Relaxed surfaces of ZrTiC (C2/m)

Miller indices refer to the conventional cell with roughly a = 10.4 Å, b = 3.2 Å, c = 5.6 Å, beta = 101.0°. A slab's termination, or an adsorbate's site, needn't be the most stable one. Unless it was free, the lattice is the bulk crystal's, which may come from another functional.

A (101) slab with Ti6Zr6 beyond the crystal's formula (6 C, 12 Ti and 12 Zr atoms), relaxed in r2SCAN:
30
Lattice="3.2204 0 0 0 12.7218 0 0 0 26.3658" pbc="T T F"
Zr 0 6.403 7.725
Ti 0 9.715 7.843
Ti 0 0.184 8.033
Zr 0 3.184 7.951
Ti 1.61 1.646 9.814
Zr 1.61 8.027 9.787
Zr 1.61 11.216 9.775
Ti 1.61 4.967 9.899
C 0 6.386 9.909
Ti 0 6.285 11.939
Zr 0 3.254 12.032
C 1.61 4.878 12.041
C 1.61 11.113 12.072
Zr 0 0.02 12.156
Ti 0 9.721 12.167
Zr 1.61 7.994 14.21
Ti 1.61 11.015 14.199
C 0 3.136 14.325
Zr 1.61 4.76 14.334
C 0 9.623 14.294
Ti 1.61 1.729 14.427
C 1.61 1.628 16.457
Ti 0 3.047 16.466
Ti 0 6.368 16.551
Zr 0 9.519 16.591
Zr 0 12.709 16.579
Ti 1.61 7.829 18.333
Zr 1.61 4.83 18.415
Ti 1.61 11.021 18.522
Zr 1.61 1.611 18.641

A (101) slab with Ti10Zr12 beyond the crystal's formula (12 C, 22 Ti and 24 Zr atoms), relaxed in r2SCAN:
58
Lattice="3.2204 0 0 0 25.4435 0 0 0 28.4652" pbc="T T F"
Zr 0 16.134 7.994
Zr 0 19.221 8.013
Ti 0 13.021 8.389
Zr 1.61 10.912 9.619
Ti 1.61 14.628 9.819
Zr 1.61 7.909 9.934
Ti 1.61 17.683 9.906
Zr 1.61 20.878 9.938
Zr 1.61 24.05 9.944
Ti 1.61 1.663 10.048
Ti 1.61 4.822 10.102
Ti 0 6.319 11.84
Zr 0 12.686 11.752
Ti 0 9.636 11.944
C 1.61 11.1 11.885
Ti 0 19.108 11.855
Zr 0 3.263 12.049
Zr 0 16.074 11.952
C 1.61 17.727 12.038
Zr 0 0.089 12.112
C 1.61 4.912 12.134
Ti 0 22.513 12.114
C 1.61 23.874 12.152
Ti 1.61 11.019 13.96
Zr 1.61 7.983 14.095
C 0 9.623 14.095
C 0 15.833 14.231
Zr 1.61 20.695 14.186
C 0 22.332 14.234
Ti 1.61 23.738 14.209
Ti 1.61 14.427 14.256
Zr 1.61 17.471 14.28
C 0 3.099 14.37
Zr 1.61 4.739 14.37
Ti 1.61 1.703 14.505
C 1.61 7.809 16.331
C 1.61 14.291 16.313
Zr 0 9.459 16.417
Zr 0 12.633 16.353
Ti 0 15.652 16.351
C 1.61 20.438 16.427
Ti 0 3.086 16.522
Zr 0 22.091 16.513
C 1.61 1.622 16.58
Ti 0 6.403 16.625
Ti 0 19.057 16.61
Zr 0 0.036 16.713
Ti 1.61 7.899 18.363
Ti 1.61 11.059 18.417
Zr 1.61 4.813 18.531
Zr 1.61 14.115 18.521
Zr 1.61 17.287 18.527
Ti 1.61 20.482 18.559
Ti 1.61 23.537 18.646
Zr 1.61 1.81 18.846
Ti 0 25.144 20.076
Zr 0 18.944 20.453
Zr 0 22.031 20.471

A (101) slab with Ti2Zr6 beyond the crystal's formula (8 C, 10 Ti and 14 Zr atoms), relaxed in r2SCAN:
32
Lattice="3.2204 0 0 0 12.7218 0 0 0 28.4652" pbc="T T F"
Zr 0 6.138 7.716
Zr 0 3.141 7.989
Zr 1.61 7.958 9.76
Zr 1.61 11.283 9.809
Ti 1.61 1.74 9.9
Ti 1.61 4.931 9.927
C 0 6.386 9.864
Ti 0 6.309 11.91
Zr 0 0.055 11.992
Zr 0 3.265 12.013
Ti 0 9.762 11.996
C 1.61 11.133 12
C 1.61 4.926 12.083
Zr 1.61 7.998 14.126
C 0 9.622 14.14
Ti 1.61 11.022 14.065
C 0 3.1 14.326
Zr 1.61 4.723 14.339
Ti 1.61 1.7 14.4
C 1.61 7.796 16.382
C 1.61 1.589 16.465
Ti 0 2.96 16.47
Zr 0 9.456 16.452
Zr 0 12.666 16.473
Ti 0 6.413 16.555
Ti 1.61 7.79 18.538
C 0 6.336 18.601
Ti 1.61 10.982 18.565
Zr 1.61 1.438 18.657
Zr 1.61 4.764 18.706
Zr 0 9.581 20.476
Zr 0 6.584 20.749

A (101) slab with Ti2Zr4 beyond the crystal's formula (8 C, 10 Ti and 12 Zr atoms), relaxed in r2SCAN:
30
Lattice="3.2204 0 0 0 12.7218 0 0 0 26.2327" pbc="T T F"
Zr 0 6.343 7.665
Ti 0 0.436 7.809
Zr 0 3.349 7.801
Ti 1.61 1.664 9.699
Zr 1.61 11.337 9.74
C 0 0.198 9.803
C 0 6.415 9.833
Zr 1.61 8.001 9.772
Ti 1.61 4.982 9.865
Ti 0 6.32 11.884
Zr 0 3.295 11.952
C 1.61 4.915 12.012
C 1.61 11.12 12.023
Zr 0 0.019 12.052
Ti 0 9.724 12.08
C 0 3.098 14.221
Zr 1.61 7.995 14.18
C 0 9.615 14.21
Ti 1.61 11.012 14.153
Ti 1.61 1.694 14.349
Zr 1.61 4.719 14.281
C 1.61 1.599 16.399
Ti 0 3.032 16.368
C 1.61 7.815 16.43
Zr 0 0.013 16.461
Ti 0 6.349 16.534
Zr 0 9.399 16.492
Zr 1.61 4.664 18.431
Ti 1.61 7.578 18.423
Zr 1.61 1.671 18.568

A (101) slab with Ti4Zr8 beyond the crystal's formula (16 C, 20 Ti and 24 Zr atoms), relaxed in r2SCAN:
60
Lattice="3.2204 0 0 0 25.4435 0 0 0 28.4652" pbc="T T F"
Zr 0 18.951 7.692
Zr 0 15.995 7.847
Ti 0 13.076 7.914
Ti 1.61 14.38 9.777
Zr 1.61 20.629 9.763
Zr 1.61 23.827 9.783
Zr 1.61 11.334 9.866
C 0 12.922 9.921
Ti 1.61 17.6 9.929
C 0 19.035 9.866
Ti 1.61 5.217 9.999
Zr 1.61 8.141 10.071
Zr 0 0.01 11.902
Zr 0 3.361 11.875
Ti 0 6.414 11.907
Ti 0 18.988 11.917
C 1.61 23.846 11.927
C 1.61 4.947 11.982
Ti 0 22.443 11.975
C 1.61 11.143 12.149
Zr 0 15.971 12.073
C 1.61 17.594 12.088
Ti 0 9.702 12.165
Zr 0 12.743 12.168
Ti 1.61 23.744 13.99
Zr 1.61 20.721 14.1
C 0 22.343 14.114
Ti 1.61 1.717 14.204
C 0 3.111 14.153
Zr 1.61 4.73 14.226
Zr 1.61 7.992 14.239
C 0 9.611 14.312
Ti 1.61 11.005 14.261
C 0 15.823 14.351
Zr 1.61 17.444 14.365
Ti 1.61 14.422 14.475
C 1.61 1.579 16.316
Ti 0 3.02 16.301
Zr 0 25.422 16.297
C 1.61 20.571 16.377
Zr 0 22.195 16.392
C 1.61 7.775 16.483
C 1.61 14.32 16.538
Ti 0 15.722 16.49
Ti 0 19.178 16.548
Ti 0 6.308 16.558
Zr 0 9.36 16.59
Zr 0 12.712 16.563
Zr 1.61 4.581 18.395
Ti 1.61 7.504 18.466
Ti 1.61 20.566 18.536
C 0 25.243 18.544
Zr 1.61 1.387 18.599
C 0 19.131 18.599
Zr 1.61 14.338 18.682
Zr 1.61 17.536 18.702
Ti 1.61 23.785 18.688
Zr 0 22.17 20.618
Ti 0 25.089 20.552
Zr 0 19.214 20.773

A (101) slab with Ti2Zr6 beyond the crystal's formula (18 C, 20 Ti and 24 Zr atoms), relaxed in r2SCAN:
62
Lattice="3.2204 0 0 0 25.4435 0 0 0 26.2327" pbc="T T F"
C 1.61 1.719 7.545
Zr 0 19.021 7.633
Ti 0 0.425 7.657
Zr 0 6.474 7.736
Zr 0 3.324 7.792
Ti 0 13.128 7.824
Zr 0 16.045 7.779
C 0 0.135 9.706
Ti 1.61 1.587 9.705
Ti 1.61 14.384 9.696
Zr 1.61 20.682 9.729
Zr 1.61 23.983 9.734
Zr 1.61 11.34 9.771
C 0 12.924 9.825
C 0 19.096 9.805
Ti 1.61 5.073 9.885
C 0 6.487 9.888
Zr 1.61 8.075 9.882
Ti 1.61 17.667 9.854
Zr 0 3.302 11.939
Ti 0 6.34 11.935
Ti 0 19.024 11.86
Zr 0 0.003 12.004
C 1.61 4.922 12.02
Zr 0 16.006 11.959
C 1.61 17.625 12.001
Ti 0 22.419 12.036
C 1.61 23.819 11.981
Ti 0 9.75 12.135
C 1.61 11.143 12.06
Zr 0 12.759 12.076
Ti 1.61 23.708 14.098
C 0 3.092 14.213
Zr 1.61 8.011 14.228
Ti 1.61 11.038 14.197
C 0 15.832 14.231
Zr 1.61 20.698 14.157
C 0 22.315 14.172
Ti 1.61 1.674 14.297
Zr 1.61 4.712 14.294
C 0 9.638 14.251
Zr 1.61 17.452 14.274
Ti 1.61 14.433 14.372
C 1.61 1.527 16.344
Ti 0 2.941 16.348
C 1.61 14.361 16.428
Ti 0 15.791 16.379
C 1.61 20.534 16.408
Zr 0 25.382 16.35
Ti 0 6.426 16.527
C 1.61 7.879 16.527
Zr 0 9.474 16.499
Zr 0 12.775 16.503
Ti 0 19.074 16.536
Zr 0 22.117 16.462
Zr 1.61 4.69 18.44
Ti 1.61 20.329 18.409
Zr 1.61 1.539 18.497
Zr 1.61 17.412 18.454
Ti 1.61 7.589 18.576
Zr 1.61 14.437 18.6
C 0 6.294 18.687

A (101) slab with Ti4Zr4 beyond the crystal's formula (8 C, 12 Ti and 12 Zr atoms), relaxed in r2SCAN:
32
Lattice="3.2204 0 0 0 12.7218 0 0 0 26.3658" pbc="T T F"
Zr 0 6.455 7.718
Zr 0 3.374 7.784
Ti 0 9.699 7.829
Ti 0 0.219 7.875
Ti 1.61 1.689 9.643
Zr 1.61 8.047 9.8
Zr 1.61 11.324 9.782
C 0 0.27 9.898
Ti 1.61 4.976 9.892
C 0 6.4 9.912
Ti 0 6.285 11.942
Zr 0 3.268 12.025
Zr 0 0.028 12.124
C 1.61 4.886 12.052
Ti 0 9.731 12.147
C 1.61 11.126 12.1
Zr 1.61 7.986 14.242
Ti 1.61 11.004 14.218
C 0 3.128 14.313
Zr 1.61 4.746 14.341
C 0 9.61 14.265
Ti 1.61 1.729 14.423
C 1.61 1.614 16.454
Ti 0 3.038 16.474
C 1.61 7.744 16.468
Zr 0 9.412 16.583
Zr 0 12.688 16.566
Ti 0 6.325 16.722
Ti 1.61 7.795 18.491
Ti 1.61 11.036 18.536
Zr 1.61 1.559 18.648
Zr 1.61 4.64 18.581

A (101) slab with Zr2 beyond the crystal's formula (10 C, 10 Ti and 12 Zr atoms), relaxed in r2SCAN:
32
Lattice="3.2204 0 0 0 12.7218 0 0 0 26.2327" pbc="T T F"
C 1.61 1.682 7.542
Ti 0 0.389 7.673
Zr 0 6.425 7.704
Zr 0 3.292 7.765
C 0 0.138 9.731
Ti 1.61 1.59 9.705
Zr 1.61 8.03 9.841
Zr 1.61 11.268 9.769
Ti 1.61 5.028 9.87
C 0 6.442 9.857
Zr 0 3.288 11.948
Ti 0 6.322 11.908
Zr 0 0.025 12.031
C 1.61 4.906 12.007
C 1.61 11.12 12.021
Ti 0 9.723 12.09
Ti 1.61 11.013 14.142
C 0 3.108 14.225
Zr 1.61 7.989 14.201
C 0 9.615 14.212
Ti 1.61 1.692 14.325
Zr 1.61 4.726 14.285
C 1.61 1.572 16.375
Ti 0 2.985 16.363
Zr 0 12.705 16.392
Ti 0 6.424 16.528
C 1.61 7.875 16.501
Zr 0 9.468 16.463
Zr 1.61 1.589 18.529
Zr 1.61 4.722 18.467
Ti 1.61 7.625 18.559
C 0 6.332 18.691

A (101) slab with Zr4 beyond the crystal's formula (20 C, 20 Ti and 24 Zr atoms), relaxed in r2SCAN:
64
Lattice="3.2204 0 0 0 25.4435 0 0 0 28.4652" pbc="T T F"
C 1.61 14.376 7.576
Ti 0 13.081 7.725
Zr 0 19.154 7.713
Zr 0 15.986 7.784
Ti 1.61 14.314 9.738
C 0 6.439 9.764
Zr 1.61 11.27 9.835
C 0 12.863 9.786
Zr 1.61 20.746 9.839
Ti 1.61 5.136 9.897
Ti 1.61 17.734 9.884
C 0 19.142 9.869
Zr 1.61 23.869 9.861
Zr 1.61 8.028 9.998
Ti 0 6.322 11.932
Ti 0 19.027 11.92
Zr 0 0.014 11.99
Zr 0 3.282 11.969
C 1.61 4.874 11.95
Zr 0 15.997 11.981
C 1.61 17.614 12.025
C 1.61 23.854 12.017
Ti 0 9.731 12.14
C 1.61 11.136 12.087
Zr 0 12.754 12.084
Ti 0 22.456 12.064
Ti 1.61 23.753 14.083
C 0 3.116 14.213
Zr 1.61 7.981 14.213
Ti 1.61 11.011 14.2
Zr 1.61 20.731 14.166
C 0 22.355 14.206
Ti 1.61 1.711 14.265
Zr 1.61 4.741 14.252
C 0 9.605 14.252
C 0 15.81 14.259
Zr 1.61 17.434 14.299
Ti 1.61 14.413 14.382
Ti 0 2.99 16.325
C 1.61 1.586 16.379
C 1.61 14.311 16.448
Ti 0 15.709 16.401
C 1.61 20.551 16.441
Zr 0 25.411 16.381
Ti 0 6.4 16.533
C 1.61 7.848 16.515
Zr 0 9.44 16.497
Zr 0 12.707 16.475
Ti 0 19.139 16.545
Zr 0 22.168 16.484
Zr 1.61 4.694 18.467
Zr 1.61 1.451 18.63
Ti 1.61 7.586 18.568
Zr 1.61 14.296 18.604
Zr 1.61 17.42 18.626
C 0 19.023 18.596
Ti 1.61 20.432 18.581
C 0 6.283 18.701
Ti 1.61 23.852 18.727
C 0 25.302 18.679
Zr 0 22.179 20.681
Ti 0 25.084 20.74
Zr 0 19.012 20.753
C 1.61 23.789 20.889

A (101) slab with Zr2 beyond the crystal's formula (18 C, 18 Ti and 20 Zr atoms), relaxed in r2SCAN:
56
Lattice="3.2204 0 0 0 25.4435 0 0 0 24.1333" pbc="T T F"
C 1.61 1.738 7.626
C 1.61 8.204 7.567
C 1.61 14.311 7.611
Ti 0 0.435 7.746
Zr 0 6.602 7.698
Ti 0 9.543 7.734
Zr 0 19.067 7.661
Ti 0 12.961 7.795
Zr 0 15.908 7.763
Zr 0 3.324 7.908
C 0 0.149 9.802
Ti 1.61 1.602 9.794
Ti 1.61 14.322 9.752
Ti 1.61 17.72 9.847
C 0 19.133 9.813
Zr 1.61 20.728 9.761
Zr 1.61 24.009 9.8
C 0 6.467 9.938
Zr 1.61 8.1 9.943
Zr 1.61 11.304 9.855
C 0 12.918 9.89
Ti 1.61 5.088 9.974
Ti 0 19.044 11.863
Zr 0 3.306 12.03
Ti 0 6.351 12.044
Zr 0 16.008 11.96
C 1.61 17.638 11.996
C 1.61 23.818 12.039
Zr 0 0 12.104
C 1.61 4.932 12.094
C 1.61 11.112 12.137
Ti 0 22.399 12.09
Zr 0 12.741 12.173
Ti 0 9.705 12.271
C 0 15.831 14.244
Zr 1.61 20.649 14.19
C 0 22.282 14.195
Ti 1.61 23.661 14.16
Ti 1.61 1.704 14.34
C 0 3.157 14.331
Zr 1.61 4.741 14.334
C 0 9.617 14.32
Ti 1.61 11.029 14.286
Zr 1.61 17.445 14.278
Zr 1.61 8.021 14.373
Ti 1.61 14.427 14.381
Zr 0 25.425 16.226
Ti 0 15.789 16.338
Ti 0 2.871 16.387
Zr 0 12.841 16.37
Ti 0 19.206 16.399
Zr 0 22.148 16.435
C 1.61 1.567 16.507
Zr 0 9.682 16.472
C 1.61 14.438 16.523
C 1.61 20.546 16.567

A (101) slab (10 C, 10 Ti and 10 Zr atoms), relaxed in r2SCAN:
30
Lattice="3.2204 0 0 0 12.7218 0 0 0 24.1333" pbc="T T F"
C 1.61 8.207 7.489
C 1.61 1.64 7.613
Zr 0 6.596 7.596
Ti 0 9.547 7.682
Ti 0 0.275 7.791
Zr 0 3.217 7.808
Ti 1.61 1.604 9.767
C 0 6.432 9.818
Zr 1.61 11.306 9.835
C 0 0.197 9.884
Ti 1.61 5.052 9.863
Zr 1.61 8.075 9.864
Ti 0 6.33 11.904
Zr 0 3.301 11.974
C 1.61 4.931 12.004
C 1.61 11.096 12.129
Zr 0 0.004 12.16
Ti 0 9.697 12.229
C 0 3.109 14.249
Zr 1.61 4.721 14.298
Zr 1.61 7.953 14.27
C 0 9.596 14.315
Ti 1.61 10.976 14.271
Ti 1.61 1.701 14.367
Zr 0 0.089 16.325
Ti 0 3.03 16.342
C 1.61 1.665 16.521
Ti 0 6.481 16.451
Zr 0 9.431 16.537
C 1.61 7.82 16.644

A (101) slab with Zr2 beyond the crystal's formula (18 C, 18 Ti and 20 Zr atoms), relaxed in r2SCAN:
56
Lattice="3.2204 0 0 0 25.4435 0 0 0 26.2327" pbc="T T F"
C 1.61 14.383 7.584
Ti 0 13.08 7.708
Zr 0 19.178 7.728
Zr 0 15.986 7.818
C 0 0.194 9.661
C 0 6.356 9.736
Ti 1.61 14.273 9.741
Ti 1.61 1.539 9.842
Zr 1.61 11.228 9.789
C 0 12.822 9.764
Zr 1.61 24.041 9.766
Ti 1.61 4.995 9.915
Zr 1.61 7.933 9.909
Ti 1.61 17.777 9.877
C 0 19.194 9.878
Zr 1.61 20.781 9.889
Zr 0 3.31 11.943
Ti 0 6.335 11.887
Zr 0 16.018 11.943
Ti 0 19.054 11.924
Zr 0 0.09 12.038
C 1.61 4.935 12.013
C 1.61 11.069 12.037
C 1.61 17.636 12.016
C 1.61 23.895 12.016
Ti 0 9.66 12.107
Zr 0 12.691 12.055
Ti 0 22.52 12.072
Ti 1.61 23.797 14.126
C 0 3.079 14.22
Zr 1.61 7.924 14.195
C 0 9.563 14.217
Ti 1.61 10.937 14.161
C 0 15.822 14.217
Zr 1.61 20.766 14.178
C 0 22.389 14.196
Ti 1.61 1.679 14.346
Zr 1.61 4.703 14.29
Ti 1.61 14.403 14.309
Zr 1.61 17.439 14.29
Zr 0 0.081 16.323
Ti 0 3.019 16.317
Zr 0 12.676 16.344
Ti 0 6.475 16.391
C 1.61 14.263 16.355
Ti 0 15.681 16.356
Zr 0 22.229 16.444
C 1.61 1.658 16.496
Zr 0 9.416 16.467
Ti 0 19.184 16.492
C 1.61 20.636 16.469
C 1.61 7.82 16.572
Zr 1.61 17.471 18.415
Zr 1.61 14.279 18.504
Ti 1.61 20.377 18.525
C 0 19.074 18.648

A (101) slab with Zr6 beyond the crystal's formula (18 C, 18 Ti and 24 Zr atoms), relaxed in r2SCAN:
60
Lattice="3.2204 0 0 0 25.4435 0 0 0 26.2327" pbc="T T F"
C 1.61 1.7 7.528
Ti 0 0.408 7.671
Zr 0 3.31 7.743
Zr 0 6.48 7.708
Zr 0 18.986 7.744
Zr 0 15.932 8.171
C 0 0.175 9.735
Ti 1.61 1.629 9.692
C 0 12.786 9.682
Zr 1.61 11.2 9.753
Ti 1.61 14.17 9.781
Zr 1.61 20.784 9.79
Zr 1.61 24.031 9.766
Ti 1.61 5.02 9.867
C 0 6.432 9.859
Zr 1.61 8.019 9.889
Ti 1.61 17.809 9.928
C 0 19.232 9.898
Ti 0 6.313 11.908
Zr 0 16.058 11.904
Zr 0 0.041 12.038
Zr 0 3.287 11.951
C 1.61 4.898 12.005
C 1.61 11.083 12.008
Zr 0 12.707 12.031
Ti 0 19.096 11.95
C 1.61 23.862 12.013
Ti 0 9.703 12.094
C 1.61 17.691 12.069
Ti 0 22.461 12.097
Ti 1.61 10.996 14.135
Ti 1.61 23.754 14.138
C 0 3.115 14.228
Zr 1.61 7.972 14.194
C 0 9.595 14.22
C 0 15.766 14.163
Zr 1.61 20.75 14.202
C 0 22.374 14.225
Ti 1.61 1.701 14.325
Zr 1.61 4.727 14.281
Ti 1.61 14.361 14.283
Zr 1.61 17.399 14.328
C 1.61 14.226 16.335
Ti 0 15.648 16.305
Zr 0 25.439 16.344
C 1.61 1.582 16.374
Ti 0 2.994 16.366
Zr 0 12.673 16.442
Ti 0 6.385 16.541
C 1.61 7.838 16.498
Zr 0 9.427 16.467
Ti 0 19.287 16.452
Zr 0 22.258 16.48
C 1.61 20.671 16.551
Zr 1.61 17.525 18.062
Zr 1.61 1.534 18.525
Zr 1.61 4.704 18.489
Zr 1.61 14.472 18.488
Ti 1.61 7.606 18.561
C 0 6.314 18.704

A (101) slab with Ti10Zr10 beyond the crystal's formula (14 C, 24 Ti and 24 Zr atoms), relaxed in r2SCAN:
62
Lattice="6.4408 0 0 0 12.7218 0 0 0 26.3658" pbc="T T F"
Zr 3.222 6.447 7.717
Zr 6.439 6.451 7.726
Zr 3.219 3.318 7.827
Ti 3.222 9.72 7.839
Ti 0 0.215 7.907
Ti 3.22 0.234 7.924
Zr 6.439 3.286 7.856
Ti 6.44 9.745 7.872
Ti 1.61 1.692 9.698
Ti 4.829 1.692 9.698
Zr 1.614 8.046 9.793
Zr 4.827 8.045 9.799
Zr 1.643 11.302 9.772
Zr 4.799 11.309 9.77
Ti 1.611 4.977 9.893
Ti 4.83 4.977 9.893
C 0 6.4 9.912
C 3.22 6.399 9.91
C 3.22 0.289 9.961
Ti 3.224 6.284 11.94
Ti 6.437 6.284 11.942
Zr 3.223 3.269 12.031
Zr 6.438 3.253 12.025
C 1.612 4.881 12.048
C 4.828 4.879 12.043
Ti 6.431 9.732 12.148
C 1.602 11.113 12.082
C 4.84 11.122 12.086
Zr 0.001 0.032 12.198
Zr 3.222 0.003 12.151
Ti 3.233 9.715 12.163
Zr 1.609 8.011 14.215
Zr 4.829 7.982 14.167
Ti 1.598 11.02 14.202
Ti 4.841 11.003 14.218
C 0.002 3.135 14.323
C 3.218 3.133 14.318
Zr 1.608 4.745 14.335
Zr 4.834 4.76 14.341
C 3.228 9.622 14.284
C 6.431 9.614 14.28
Ti 1.607 1.73 14.426
Ti 4.834 1.73 14.424
C 1.611 7.725 16.405
C 1.61 1.614 16.456
C 4.831 1.613 16.454
Ti 0.001 3.037 16.473
Ti 3.22 3.036 16.473
Zr 0.031 9.426 16.596
Zr 3.188 9.433 16.594
Zr 0.003 12.691 16.566
Zr 3.217 12.689 16.573
Ti 0.002 6.321 16.668
Ti 3.22 6.322 16.668
Ti 1.611 7.78 18.442
Zr 1.612 4.696 18.539
Zr 4.833 4.728 18.51
Ti 4.831 7.798 18.459
Ti 1.609 11.016 18.527
Ti 4.831 10.99 18.494
Zr 1.609 1.567 18.649
Zr 4.832 1.563 18.64
